Relaxed point defects in LaRb2Ti2FO6 (I4/mmm)

Each is one defect in a periodic cell, named by the atoms that it adds and removes. Nearby atoms may have rearranged, and its site needn't be the most stable one. Unless it was free, the lattice is the bulk crystal's, which may come from another functional.

Al in place of one Ti atom (AlF9La9O54Rb18Ti17, charge +1), loosely relaxed in r2SCAN:
108
Lattice="11.7338 0 0 0 11.7338 0 5.8669 5.8669 11.2342" pbc="T T T"
La 5.867 1.933 0.019
F 3.902 3.909 0
F 7.832 3.912 0
La 1.991 5.854 0.009
La 5.867 5.851 0.018
La 9.743 5.855 0.009
F 11.737 7.849 0.026
La 5.867 9.783 0.018
F 11.734 0.209 0.06
F 11.734 3.391 0.192
O 1.942 11.666 1.613
O 9.793 11.667 1.613
O 3.892 1.944 1.707
O 7.842 1.945 1.706
O 5.868 3.881 1.703
O 11.735 5.834 1.691
O 3.927 5.861 1.746
O 7.81 5.862 1.748
O 1.954 7.803 1.74
O 5.868 7.819 1.735
O 9.783 7.804 1.737
O 3.919 9.76 1.706
O 7.817 9.76 1.707
O 1.94 3.896 1.781
O 9.795 3.897 1.782
O 11.736 9.792 1.764
Al 11.735 11.59 1.847
O 5.868 11.729 1.758
Ti 3.866 11.734 2.141
Ti 7.87 11.735 2.142
Ti 3.916 3.925 2.173
Ti 7.82 3.926 2.174
Ti 11.735 4 2.249
Ti 3.915 7.84 2.181
Ti 7.821 7.841 2.181
Ti 11.735 7.846 2.163
O 11.736 1.724 2.307
O 11.736 12.427 3.449
O 3.973 3.938 3.913
O 7.765 3.937 3.914
O 11.734 7.826 3.905
O 3.894 7.9 3.924
O 7.846 7.902 3.923
O 3.84 11.739 3.887
O 7.896 11.742 3.888
O 11.735 4.03 3.983
Rb 9.87 9.871 4.237
Rb 13.602 9.868 4.238
Rb 5.87 5.923 4.328
Rb 5.87 9.843 4.303
Rb 5.868 13.646 4.291
Rb 9.729 5.914 4.355
Rb 13.741 5.914 4.352
Rb 9.687 13.811 4.402
Rb 13.783 13.813 4.404
Rb 3.93 3.871 6.925
Rb 7.8 3.868 6.925
Rb 11.734 3.913 6.927
Rb 3.94 7.831 6.907
Rb 7.792 7.829 6.906
Rb 11.731 7.794 6.912
Rb 3.902 11.72 6.903
Rb 7.829 11.721 6.902
Rb 11.732 11.725 6.937
O 5.865 5.807 7.303
O 9.74 5.851 7.304
O 13.724 5.855 7.303
O 5.867 9.831 7.348
O 9.776 9.765 7.311
O 13.687 9.764 7.312
O 9.788 13.666 7.318
O 13.678 13.666 7.318
O 5.864 13.629 7.37
Ti 9.781 5.84 9.043
Ti 13.683 5.841 9.042
Ti 5.865 5.859 9.041
Ti 5.866 9.739 9.082
Ti 9.781 9.768 9.056
Ti 13.685 9.768 9.057
Ti 5.866 13.658 9.109
Ti 9.789 13.667 9.059
Ti 13.677 13.668 9.058
O 11.732 5.851 9.427
O 5.866 7.787 9.353
O 7.821 5.837 9.524
O 15.643 5.839 9.524
O 9.762 7.807 9.503
O 13.702 7.808 9.506
O 7.811 9.761 9.548
O 11.733 9.752 9.492
O 15.654 9.761 9.547
O 9.791 11.711 9.488
O 13.674 11.711 9.487
O 7.824 13.645 9.507
O 15.642 13.647 9.51
O 11.733 13.665 9.502
O 5.866 15.631 9.549
O 9.773 15.619 9.493
O 13.693 15.62 9.492
O 5.865 11.672 9.667
F 9.847 5.852 11.208
La 7.911 7.787 11.183
La 15.555 7.787 11.184
F 9.774 13.661 11.233
F 13.693 13.663 11.233
La 7.867 15.604 11.195
La 15.603 15.606 11.196
F 13.621 17.584 11.208

Al in place of one Ti atom (AlF9La9O54Rb18Ti17, charge +3), loosely relaxed in r2SCAN:
108
Lattice="11.7338 0 0 0 11.7338 0 5.8669 5.8669 11.2342" pbc="T T T"
F 3.91 3.905 0.003
F 3.909 7.825 0.002
F 7.814 7.815 -0.001
F 7.836 11.733 0.021
F 0.241 11.733 0.098
F 3.34 11.735 0.251
O 11.667 1.911 1.672
O 7.819 1.953 1.734
O 1.94 3.894 1.728
O 9.781 3.915 1.72
O 3.881 5.867 1.709
O 1.941 7.842 1.722
O 9.781 7.821 1.722
O 7.82 9.78 1.737
O 11.666 9.822 1.673
O 5.851 11.735 1.688
O 9.792 11.734 1.748
O 3.872 1.936 1.804
O 5.867 3.918 1.759
O 7.836 5.868 1.757
O 11.729 5.868 1.773
O 5.868 7.817 1.757
O 3.874 9.799 1.8
Al 11.567 11.736 1.853
Ti 3.926 3.919 2.186
Ti 7.847 3.907 2.19
Ti 11.737 3.877 2.166
Ti 3.925 7.814 2.185
Ti 7.846 7.826 2.191
Ti 11.738 7.856 2.165
Ti 7.847 11.735 2.162
Ti 4.057 11.733 2.252
O 1.591 11.729 2.484
O 12.295 11.734 3.541
O 11.744 3.849 3.9
O 7.9 3.883 3.921
O 3.941 3.973 3.915
O 3.94 7.761 3.914
O 7.899 7.851 3.922
O 11.747 7.884 3.899
O 7.831 11.735 3.894
O 4.044 11.734 3.98
Rb 5.925 5.868 4.343
Rb 9.829 5.87 4.338
Rb 13.66 5.868 4.331
Rb 9.86 9.843 4.264
Rb 9.861 13.626 4.272
Rb 5.92 9.728 4.377
Rb 13.827 9.682 4.41
Rb 5.92 13.741 4.378
Rb 13.828 13.785 4.414
Rb 3.878 3.923 6.903
Rb 7.837 3.921 6.874
Rb 11.729 3.903 6.882
Rb 3.879 7.806 6.896
Rb 7.836 7.807 6.872
Rb 11.728 7.826 6.878
Rb 3.92 11.733 6.897
Rb 7.802 11.732 6.885
Rb 11.748 11.733 6.867
O 5.819 5.864 7.301
O 9.826 5.864 7.347
O 5.857 9.748 7.302
O 9.788 9.786 7.306
O 13.667 9.793 7.311
O 5.859 13.716 7.302
O 9.788 13.678 7.307
O 13.667 13.67 7.312
O 13.641 5.866 7.373
Ti 5.866 5.865 9.025
Ti 5.848 9.783 9.03
Ti 9.785 9.793 9.041
Ti 13.669 9.795 9.043
Ti 5.85 13.682 9.029
Ti 9.785 13.673 9.042
Ti 13.67 13.67 9.042
Ti 9.746 5.865 9.071
Ti 13.659 5.866 9.103
O 7.794 5.868 9.37
O 5.846 7.82 9.519
O 9.768 7.81 9.548
O 13.654 7.826 9.506
O 7.818 9.773 9.486
O 11.721 9.788 9.497
O 15.628 9.782 9.483
O 5.857 11.734 9.451
O 9.763 11.733 9.493
O 13.675 11.734 9.503
O 7.817 13.69 9.49
O 11.72 13.677 9.501
O 15.628 13.684 9.484
O 5.847 15.646 9.52
O 13.654 15.639 9.505
O 15.642 5.866 9.558
O 9.768 15.655 9.552
O 11.673 5.867 9.66
La 7.802 7.925 11.115
La 15.602 7.873 11.143
La 7.802 15.545 11.119
La 15.602 15.598 11.143
La 11.741 7.867 11.194
F 5.863 9.821 11.216
F 13.678 9.787 11.233
La 7.812 11.728 11.204
La 11.731 11.728 11.213
La 15.647 11.728 11.193
F 5.861 13.648 11.216
La 11.74 15.602 11.198

Al in place of one Ti atom (AlF9La9O54Rb18Ti17, atomic moments summing to 0.8 μB), loosely relaxed in r2SCAN:
108
Lattice="11.7338 0 0 0 11.7338 0 5.8669 5.8669 11.2342" pbc="T T T"
La 1.964 1.964 0.012
La 5.865 1.952 0.013
La 9.769 1.965 0.015
F 3.913 3.914 0.001
F 7.815 3.916 0.003
F 11.734 3.906 0.003
La 1.951 5.866 0.014
La 5.865 5.866 0
La 9.782 5.865 0.017
F 3.915 7.816 0.002
F 7.818 7.818 0.002
F 11.732 7.828 0.003
La 1.964 9.767 0.016
La 5.865 9.781 0.014
La 9.768 9.768 0.012
F 3.904 11.734 0.003
F 7.826 11.733 0.004
F 11.732 11.734 0.065
O 11.74 1.93 1.738
O 3.913 1.959 1.731
O 7.821 1.958 1.732
O 1.958 3.914 1.731
O 5.865 3.914 1.74
O 9.775 3.912 1.733
O 3.914 5.865 1.74
O 7.819 5.869 1.74
O 11.734 5.868 1.729
O 1.958 7.822 1.733
O 5.869 7.82 1.74
O 9.775 7.821 1.731
O 3.912 9.776 1.732
O 7.82 9.776 1.73
O 11.728 9.804 1.737
O 1.929 11.74 1.739
O 5.866 11.735 1.729
O 9.803 11.729 1.739
Al 11.734 11.732 1.966
Ti 3.909 3.909 2.175
Ti 7.82 3.914 2.175
Ti 11.734 3.881 2.168
Ti 3.914 7.82 2.174
Ti 7.825 7.825 2.176
Ti 11.734 7.851 2.168
Ti 3.883 11.734 2.168
Ti 7.852 11.734 2.169
O 11.734 11.734 3.795
O 3.895 3.896 3.923
O 7.823 3.912 3.92
O 11.736 3.899 3.914
O 3.912 7.823 3.919
O 7.84 7.84 3.924
O 11.732 7.836 3.914
O 3.899 11.737 3.914
O 7.836 11.733 3.915
Rb 5.868 5.868 4.318
Rb 9.789 5.869 4.309
Rb 13.679 5.867 4.309
Rb 5.868 9.79 4.309
Rb 9.805 9.806 4.266
Rb 13.69 9.779 4.283
Rb 5.867 13.68 4.309
Rb 9.779 13.69 4.283
Rb 13.664 13.664 4.267
Rb 3.906 3.906 6.914
Rb 7.821 3.907 6.915
Rb 11.732 3.912 6.919
Rb 3.907 7.822 6.915
Rb 7.823 7.823 6.913
Rb 11.73 7.817 6.92
Rb 3.911 11.732 6.919
Rb 7.817 11.731 6.919
Rb 11.732 11.732 6.929
O 5.864 5.865 7.328
O 9.769 5.863 7.325
O 13.693 5.866 7.324
O 5.863 9.77 7.325
O 9.779 9.78 7.315
O 13.684 9.778 7.318
O 5.865 13.693 7.325
O 9.778 13.685 7.318
O 13.684 13.684 7.316
Ti 5.865 5.865 9.068
Ti 9.774 5.866 9.068
Ti 13.69 5.866 9.068
Ti 5.865 9.774 9.068
Ti 9.777 9.778 9.062
Ti 13.687 9.778 9.064
Ti 5.865 13.69 9.068
Ti 9.777 13.687 9.064
Ti 13.687 13.687 9.062
O 7.813 5.866 9.524
O 11.732 5.865 9.507
O 15.65 5.865 9.525
O 5.865 7.815 9.524
O 9.776 7.821 9.503
O 13.687 7.821 9.508
O 7.82 9.777 9.503
O 11.732 9.778 9.502
O 15.643 9.776 9.508
O 5.865 11.733 9.508
O 9.776 11.732 9.502
O 13.686 11.733 9.503
O 7.82 13.688 9.507
O 11.732 13.687 9.502
O 15.643 13.688 9.505
O 9.775 15.644 9.507
O 13.687 15.644 9.505
O 5.865 15.651 9.524

Al in place of one Ti atom (AlF9La9O54Rb18Ti17, charge +2, atomic moments summing to 0.9 μB), loosely relaxed in r2SCAN:
108
Lattice="11.7338 0 0 0 11.7338 0 5.8669 5.8669 11.2342" pbc="T T T"
La 1.942 5.866 0.011
La 5.86 5.867 0.016
La 9.786 5.865 0.005
F 7.83 11.734 0.014
F 0.279 11.732 0.088
F 3.269 11.735 0.275
O 11.683 1.907 1.667
O 7.814 1.954 1.731
O 1.945 3.891 1.708
O 5.861 3.914 1.739
O 9.778 3.905 1.712
O 3.884 5.867 1.704
O 7.829 5.869 1.734
O 1.945 7.846 1.706
O 5.863 7.822 1.737
O 9.779 7.834 1.719
O 7.815 9.781 1.731
O 11.681 9.828 1.67
O 5.854 11.734 1.679
O 9.779 11.733 1.722
O 3.867 1.925 1.795
O 11.733 5.868 1.752
O 3.871 9.81 1.79
Al 11.548 11.737 1.842
Ti 3.928 3.916 2.173
Ti 7.845 3.911 2.177
Ti 11.745 3.875 2.154
Ti 3.929 7.82 2.171
Ti 7.843 7.823 2.178
Ti 11.748 7.856 2.155
Ti 4.076 11.732 2.237
Ti 7.855 11.735 2.151
O 1.569 11.726 2.53
O 12.287 11.734 3.564
O 11.755 3.849 3.894
O 7.899 3.895 3.915
O 3.942 3.966 3.91
O 3.942 7.772 3.908
O 7.898 7.841 3.917
O 11.758 7.885 3.895
O 7.843 11.735 3.89
O 4.051 11.733 3.974
Rb 5.921 5.868 4.328
Rb 9.84 5.868 4.31
Rb 13.667 5.867 4.307
Rb 9.859 9.844 4.261
Rb 9.858 13.626 4.263
Rb 5.926 9.726 4.368
Rb 13.83 9.677 4.427
Rb 5.925 13.744 4.364
Rb 13.832 13.791 4.427
Rb 3.882 3.928 6.925
Rb 7.833 3.938 6.899
Rb 11.735 3.904 6.893
Rb 3.881 7.8 6.92
Rb 7.832 7.792 6.9
Rb 11.734 7.825 6.892
Rb 3.923 11.733 6.913
Rb 7.808 11.731 6.904
Rb 11.731 11.731 6.918
O 5.809 5.865 7.302
O 9.842 5.865 7.33
O 5.856 9.749 7.3
O 9.779 9.772 7.308
O 13.673 9.791 7.311
O 5.859 13.714 7.299
O 9.78 13.69 7.307
O 13.672 13.672 7.311
O 13.645 5.865 7.37
Ti 5.869 5.864 9.034
Ti 5.845 9.787 9.035
Ti 9.779 9.789 9.048
Ti 13.676 9.796 9.048
Ti 5.846 13.677 9.034
Ti 9.781 13.676 9.047
Ti 13.677 13.669 9.048
Ti 9.745 5.865 9.058
Ti 13.666 5.865 9.106
O 7.798 5.866 9.336
O 5.842 7.821 9.521
O 13.655 7.826 9.506
O 7.815 9.772 9.488
O 11.719 9.785 9.49
O 15.627 9.778 9.489
O 5.854 11.732 9.451
O 9.767 11.732 9.485
O 13.668 11.733 9.495
O 7.815 13.692 9.489
O 11.719 13.678 9.491
O 15.627 13.685 9.486
O 5.844 15.644 9.52
O 13.655 15.639 9.506
O 15.643 5.867 9.565
O 9.769 7.804 9.556
O 9.769 15.661 9.555
O 11.672 5.867 9.657
La 7.8 7.931 11.12
La 7.802 15.536 11.119
La 11.745 7.87 11.212
La 15.598 7.875 11.167
F 5.861 9.816 11.213
F 9.775 9.765 11.231
F 13.676 9.778 11.228
F 5.857 13.654 11.214
F 9.775 13.7 11.23
F 13.681 13.69 11.229
La 11.745 15.596 11.212
La 15.599 15.592 11.159

Al in place of one Ti atom (AlF18La18O108Rb36Ti35, charge -1), relaxed in r2SCAN:
216
Lattice="-9.7782 -1.9556 -11.2342 -1.9556 -9.7782 11.2342 -5.8669 9.7782 11.2342" pbc="T T T"
F -9.779 -1.956 -11.144
Al -9.776 -1.961 -9.09
O -9.779 -1.957 -7.347
Rb -9.779 -1.956 -4.418
Rb -9.781 -5.862 -4.327
Rb -5.874 -1.954 -4.328
Rb -9.78 1.949 -4.331
O -11.729 -3.906 -3.912
O -7.829 -3.907 -3.911
O -11.73 -0.004 -3.912
O -7.83 -0.005 -3.913
Ti -11.734 -7.824 -2.164
Ti -11.728 -3.907 -2.17
Ti -7.827 -3.907 -2.168
Ti -11.73 -0.003 -2.17
Ti -7.827 -0.005 -2.171
Ti -3.91 -0.001 -2.165
Ti -11.737 3.912 -2.168
O -9.779 -7.821 -1.731
O -11.734 -5.864 -1.734
O -7.823 -5.866 -1.728
O -9.779 -3.911 -1.72
O -5.868 -3.911 -1.73
O -11.735 -1.954 -1.72
O -7.822 -1.955 -1.721
O -3.913 -1.955 -1.731
O -9.779 0.001 -1.722
O -5.869 0 -1.735
O -11.733 1.954 -1.728
O -7.824 1.955 -1.729
O -13.69 3.908 -1.732
La -9.793 -9.793 0.038
F -11.733 -7.801 -0.002
F -7.817 -7.818 0
La -9.782 -5.871 0.007
La -5.867 -5.865 -0.001
F -11.737 -3.908 0.001
F -7.821 -3.912 0.003
La -13.687 -1.955 0.004
La -9.777 -1.955 0.003
La -5.862 -1.949 0.006
La -1.94 -1.942 0.035
F -11.736 0.001 0.003
F -7.826 0.003 0
F -3.932 0 -0.004
La -13.691 1.96 0.006
La -9.778 1.956 0.002
La -5.863 1.951 0.005
F -11.728 3.906 -0.001
F -7.823 3.912 0
La -13.703 5.88 0.036
O -11.734 -9.778 1.713
O -9.774 -7.818 1.727
O -11.735 -5.863 1.725
O -7.821 -5.866 1.733
O -13.693 -3.909 1.733
O -9.777 -3.911 1.733
O -5.867 -3.913 1.732
O -11.733 -1.957 1.731
O -7.823 -1.957 1.732
O -3.915 -1.961 1.725
O -13.688 -0.002 1.731
O -9.777 -0.001 1.733
O -5.869 0 1.723
O -1.955 -0.001 1.713
O -11.732 1.953 1.733
O -7.822 1.958 1.732
O -3.916 1.961 1.725
O -13.685 3.906 1.725
O -9.776 3.91 1.732
O -5.869 3.914 1.732
O -15.644 5.868 1.714
O -11.728 5.862 1.725
O -13.69 7.822 1.714
Ti -11.734 -7.867 2.166
Ti -7.826 -7.826 2.174
Ti -11.735 -3.924 2.172
Ti -7.821 -3.913 2.173
Ti -3.908 -3.908 2.173
Ti -11.731 -0.001 2.173
Ti -7.809 0 2.171
Ti -3.866 -0.001 2.165
Ti -11.737 3.915 2.173
Ti -7.823 3.912 2.173
O -11.735 -7.824 3.909
O -7.826 -7.826 3.917
O -11.735 -3.916 3.918
O -7.822 -3.913 3.919
O -3.908 -3.908 3.916
O -11.735 0.001 3.919
O -7.817 0 3.918
O -3.91 -0.001 3.908
O -15.644 3.91 3.908
O -11.738 3.914 3.916
O -7.823 3.913 3.918
O -3.908 3.908 3.915
O -11.734 7.823 3.908
Rb -9.831 -9.83 4.29
Rb -13.687 -5.877 4.308
Rb -9.784 -5.879 4.31
Rb -5.867 -5.868 4.317
Rb -13.691 -1.956 4.311
Rb -9.778 -1.957 4.312
Rb -5.855 -1.951 4.31
Rb -1.904 -1.906 4.29
Rb -1.905 1.904 4.289
Rb -13.694 1.966 4.31
Rb -9.778 1.956 4.314
Rb -5.855 1.952 4.308
Rb -13.741 5.918 4.291
Rb -9.79 5.872 4.311
Rb -7.826 -7.832 6.911
Rb -3.91 -7.825 6.924
Rb -15.645 -3.913 6.922
Rb -11.737 -3.912 6.923
Rb -7.82 -3.915 6.921
Rb -3.901 -3.909 6.912
Rb -15.647 0 6.921
Rb -11.738 -0.001 6.923
Rb -7.822 0 6.919
Rb -3.902 -0.001 6.902
Rb -11.742 3.918 6.911
Rb -7.82 3.914 6.922
Rb -3.905 3.906 6.911
Rb -7.821 7.823 6.923
O -5.861 -9.78 7.323
O -13.69 -5.868 7.321
O -9.779 -5.871 7.318
O -5.865 -5.869 7.32
O -1.955 -5.875 7.325
O -13.7 -1.956 7.324
O -9.778 -1.957 7.315
O -5.862 -1.956 7.317
O -13.694 1.956 7.321
O -9.781 1.958 7.317
O -5.864 1.953 7.316
O -9.779 5.87 7.32
O -5.865 5.873 7.323
Ti -9.778 -5.871 9.063
Ti -5.862 -5.872 9.066
Ti -13.694 -1.956 9.07
Ti -9.777 -1.957 9.061
Ti -5.862 -1.958 9.062
Ti -13.695 1.954 9.066
Ti -9.78 1.958 9.063
Ti -5.864 1.954 9.061
Ti -9.777 5.872 9.066
Ti -5.866 5.869 9.069
O -3.906 -9.78 9.526
O -5.869 -7.824 9.502
O -1.956 -7.828 9.528
O -11.733 -5.868 9.504
O -7.824 -5.866 9.503
O -3.911 -5.865 9.504
O -13.687 -3.911 9.502
O -9.778 -3.911 9.502
O -5.867 -3.91 9.504
O -15.65 -1.956 9.528
O -11.731 -1.956 9.497
O -7.821 -1.956 9.501
O -3.911 -1.954 9.506
O -13.687 -0.001 9.502
O -9.777 0 9.501
O -5.868 -0.001 9.505
O -11.733 1.956 9.504
O -7.822 1.956 9.501
O -3.911 1.954 9.505
O -9.779 3.91 9.504
O -5.866 3.908 9.499
O -7.821 5.865 9.5
O -5.866 7.827 9.526
F -5.874 -5.86 11.233
La -11.737 -3.907 11.24
La -7.821 -3.913 11.235
La -3.906 -3.915 11.241
F -13.668 -1.956 11.231
F -9.773 -1.956 11.231
F -5.868 -1.955 11.234
La -11.737 -0.004 11.239
La -7.82 -0.001 11.235
F -9.777 1.954 11.233
F -5.867 1.951 11.232
La -7.819 3.916 11.24
F -5.867 5.847 11.23
F -9.782 5.861 11.233
La -3.896 -7.838 11.271
O -3.917 -5.862 12.959
O -9.778 -3.911 12.964
O -5.87 -3.908 12.966
O -11.73 -1.955 12.957
O -7.824 -1.955 12.963
O -13.685 0.004 12.96
O -9.777 0.002 12.963
O -5.868 0.002 12.963
O -11.732 1.957 12.967
O -7.823 1.954 12.964
O -9.778 3.909 12.965
O -5.867 3.907 12.957
O -7.827 5.862 12.96
Ti -5.864 -5.87 13.407
Ti -13.732 -1.956 13.4
Ti -9.791 -1.954 13.403
Ti -5.871 -1.954 13.406
Ti -9.78 1.957 13.406
Ti -5.867 1.968 13.404
Ti -5.866 5.909 13.4
O -9.782 -1.954 15.15
O -5.87 -1.954 15.152
O -9.778 1.956 15.152
O -5.868 1.959 15.151
Rb -7.824 -3.911 15.547
Rb -11.746 -0.004 15.544
Rb -7.818 3.923 15.545
Rb -7.825 0.002 15.551
O -7.821 -0.001 18.576
Ti -7.823 0 20.319
